Relaxed structures: R-3c Cr2O3(0001) on P3121 AlPO4(0001)

2 cells of Cr2O3(0001) on 2 of AlPO4(0001), with [1-210] along [2-1-10]; the film is strained by −1.0% and −1.0% in the plane and +0.8% along its normal. The learned potential PET-MAD placed the film on the substrate, for up to three pairs of terminations. DFT then relaxed up to 6 Å on each side of the interface, with the rest of the substrate held and the rest of the film rigid, and the same atoms of each slab alone.

The interface (12 Al, 32 Cr, 96 O and 12 P atoms), relaxed in r2SCAN+rVV10:
152
Lattice="-2.446 4.2365 0 -7.3379 -4.2365 0 0 0 53.76" pbc="T T F"
O -7.253 0.199 7.296
O -1.966 0.262 7.554
O -3.708 -1.406 8.648
P -7.622 -0.267 8.619
Al -0.705 0.899 8.638
O -8.403 -1.627 8.678
P -2.92 -0.179 8.709
O -6.313 -3.398 9.247
O -3.616 1.078 9.255
O -6.567 -0.412 9.743
O -1.594 -0.312 9.787
Al -6.031 -1.939 10.43
Al -3.649 2.307 10.474
O -4.549 -1.753 11.262
O -2.12 2.515 11.271
O -7.143 -2.449 11.703
O -4.676 1.803 11.775
P -1.183 1.973 12.342
P -6.07 1.966 12.355
O -6.548 0.618 12.877
O -1.656 0.618 12.877
O -8.492 -1.275 13.511
O -3.6 -1.275 13.511
Al -7.527 0 14.18
Al -2.635 0 14.18
O -6.046 -2.962 14.849
O -3.6 1.275 14.849
O -6.548 -0.618 15.482
O -1.656 -0.618 15.482
P -6.019 -1.952 15.994
P -3.573 2.284 15.994
O -4.599 -1.743 16.505
O -2.153 2.494 16.505
O -6.88 -2.48 17.138
O -4.434 1.756 17.138
Al -6.021 1.955 17.807
Al -1.129 1.955 17.807
O -6.642 0.482 18.476
O -1.75 0.481 18.476
O -8.421 -1.125 19.11
O -3.529 -1.125 19.11
P -7.529 0 19.621
P -2.638 0 19.621
O -5.975 -3.111 20.133
O -3.529 1.125 20.133
O -6.642 -0.482 20.766
O -1.75 -0.481 20.766
Al -6.021 -1.955 21.435
Al -3.575 2.282 21.435
O -4.434 -1.756 22.104
O -1.988 2.48 22.104
O -7.045 -2.494 22.738
O -4.599 1.743 22.738
P -8.457 -2.251 23.266
P -6.018 1.964 23.252
O -6.522 0.617 23.749
O -1.659 0.66 23.813
O -8.468 -1.224 24.403
O -3.605 -1.244 24.389
Al -7.477 0.042 25.087
Al -2.73 0.093 25.058
O -5.912 -2.841 25.697
O -3.695 1.419 25.675
O -6.432 -0.515 26.358
O -1.864 -0.523 26.469
P -6.002 -1.883 26.894
P -3.683 2.378 26.867
O -4.621 -1.706 27.56
O -2.336 2.5 27.556
O -7.017 -2.434 27.87
O -4.541 1.742 28.037
Al -3.55 -1.874 28.933
Cr -2.824 1.37 29.157
Cr -6.72 -3.037 29.657
O -3.316 -0.38 29.914
O -1.184 1.218 30.224
O -5.864 -1.558 30.326
O -6.134 1.289 30.261
O -8.437 -0.291 30.419
O -3.364 2.577 30.382
Cr -1.851 -0.294 31.297
Cr -6.759 -0.181 31.304
Cr -4.357 -1.625 31.568
Cr -1.847 2.622 31.595
O -7.506 -1.519 32.603
O -2.653 -1.53 32.587
O -5.214 -0.192 32.584
O -2.621 1.069 32.557
O -7.504 1.151 32.61
O -2.797 4.014 32.595
Cr -4.301 1.209 33.546
Cr -6.754 -3.023 33.566
Cr -6.741 -0.194 33.911
Cr -1.87 -0.207 33.911
O -5.996 -1.718 34.876
O -8.439 -0.097 34.88
O -3.547 -0.097 34.88
O -5.817 1.214 34.875
O -0.925 1.214 34.875
O -3.55 2.518 34.876
Cr -4.305 -1.613 35.841
Cr -1.859 2.624 35.841
Cr -6.751 -3.025 36.202
Cr -4.305 1.212 36.202
O -5.06 -2.919 37.165
O -7.685 -1.615 37.168
O -5.063 -0.304 37.162
O -2.614 1.317 37.165
O -5.239 2.622 37.168
O -2.617 3.932 37.162
Cr -6.751 -0.201 38.129
Cr -1.859 -0.201 38.129
Cr -4.305 -1.613 38.49
Cr -1.859 2.624 38.49
O -5.993 -1.509 39.456
O -8.263 -0.198 39.452
O -3.371 -0.198 39.452
O -5.996 1.106 39.453
O -1.104 1.106 39.453
O -3.547 2.727 39.456
Cr -6.751 -3.025 40.418
Cr -4.305 1.211 40.418
Cr -6.751 -0.2 40.778
Cr -1.859 -0.2 40.778
O -7.509 -1.717 41.739
O -5.06 -0.095 41.742
O -0.168 -0.095 41.742
O -7.685 1.21 41.745
O -2.793 1.21 41.745
O -5.063 2.52 41.739
Cr -4.306 -1.612 42.6
Cr -1.86 2.624 42.6
Cr -6.751 -3.025 43.162
Cr -4.305 1.211 43.162
O -5.819 -1.604 44.026
O -8.434 -0.306 44.027
O -3.542 -0.306 44.027
O -5.999 1.309 44.029
O -1.107 1.309 44.029
O -3.373 2.632 44.026
Cr -6.751 -0.2 45.037
Cr -1.859 -0.2 45.037
Cr -4.306 -1.612 45.376
Cr -1.859 2.624 45.376
O -7.573 -1.478 46.304
O -2.681 -1.478 46.304
O -5.235 -0.274 46.308
O -7.446 1.15 46.305
O -2.554 1.15 46.305
O -2.789 3.962 46.308
Cr -6.751 -3.025 46.487
Cr -4.305 1.211 46.487

The strained slab of R-3c Cr2O3(0001) alone (32 Cr and 48 O atoms), relaxed in r2SCAN+rVV10:
80
Lattice="-2.446 4.2365 0 -7.3379 -4.2365 0 0 0 30.24" pbc="T T F"
Cr -6.76 -2.931 6.644
Cr -4.314 1.306 6.644
O -5.856 -1.467 7.112
O -8.391 -0.209 7.112
O -3.499 -0.209 7.112
O -6.033 1.357 7.112
O -1.141 1.357 7.112
O -3.41 2.77 7.112
Cr -6.76 -0.106 8.136
Cr -1.868 -0.106 8.136
Cr -4.314 -1.518 8.345
Cr -1.869 2.718 8.345
O -7.537 -1.427 9.4
O -2.645 -1.427 9.4
O -5.228 -0.118 9.401
O -0.336 -0.118 9.401
O -7.518 1.227 9.4
O -2.626 1.227 9.4
Cr -6.761 -2.931 10.371
Cr -4.315 1.306 10.371
Cr -6.761 -0.105 10.72
Cr -1.87 -0.105 10.72
O -6.008 -1.623 11.687
O -8.45 -0.001 11.691
O -3.558 -0.001 11.691
O -5.828 1.31 11.686
O -0.936 1.31 11.686
O -3.562 2.614 11.687
Cr -4.316 -1.517 12.652
Cr -1.87 2.719 12.652
Cr -6.763 -2.929 13.013
Cr -4.316 1.308 13.013
O -5.072 -2.823 13.976
O -7.697 -1.519 13.979
O -2.805 -1.519 13.979
O -5.075 -0.209 13.974
O -2.626 1.413 13.976
O -2.628 4.028 13.974
Cr -6.763 -0.105 14.94
Cr -1.871 -0.105 14.94
Cr -4.316 -1.517 15.301
Cr -1.87 2.719 15.301
O -6.004 -1.413 16.268
O -8.274 -0.102 16.263
O -3.382 -0.103 16.263
O -6.008 1.202 16.264
O -1.116 1.202 16.264
O -3.558 2.823 16.268
Cr -6.762 -2.929 17.229
Cr -4.316 1.307 17.229
Cr -6.763 -0.104 17.59
Cr -1.871 -0.104 17.59
O -5.251 -2.931 18.556
O -7.52 -1.621 18.55
O -5.072 0.001 18.553
O -0.18 0.001 18.553
O -2.805 1.305 18.556
O -5.074 2.616 18.55
Cr -4.317 -1.516 19.411
Cr -1.871 2.72 19.411
Cr -6.763 -2.929 19.974
Cr -4.317 1.307 19.974
O -5.83 -1.509 20.837
O -8.445 -0.21 20.838
O -3.553 -0.21 20.838
O -6.011 1.405 20.84
O -1.119 1.405 20.84
O -3.385 2.728 20.837
Cr -6.763 -0.105 21.848
Cr -1.871 -0.104 21.848
Cr -4.317 -1.517 22.187
Cr -1.871 2.72 22.187
O -7.585 -1.382 23.116
O -2.693 -1.382 23.116
O -5.247 -0.178 23.119
O -0.355 -0.178 23.119
O -7.458 1.245 23.116
O -2.566 1.245 23.116
Cr -6.762 -2.93 23.299
Cr -4.316 1.307 23.299
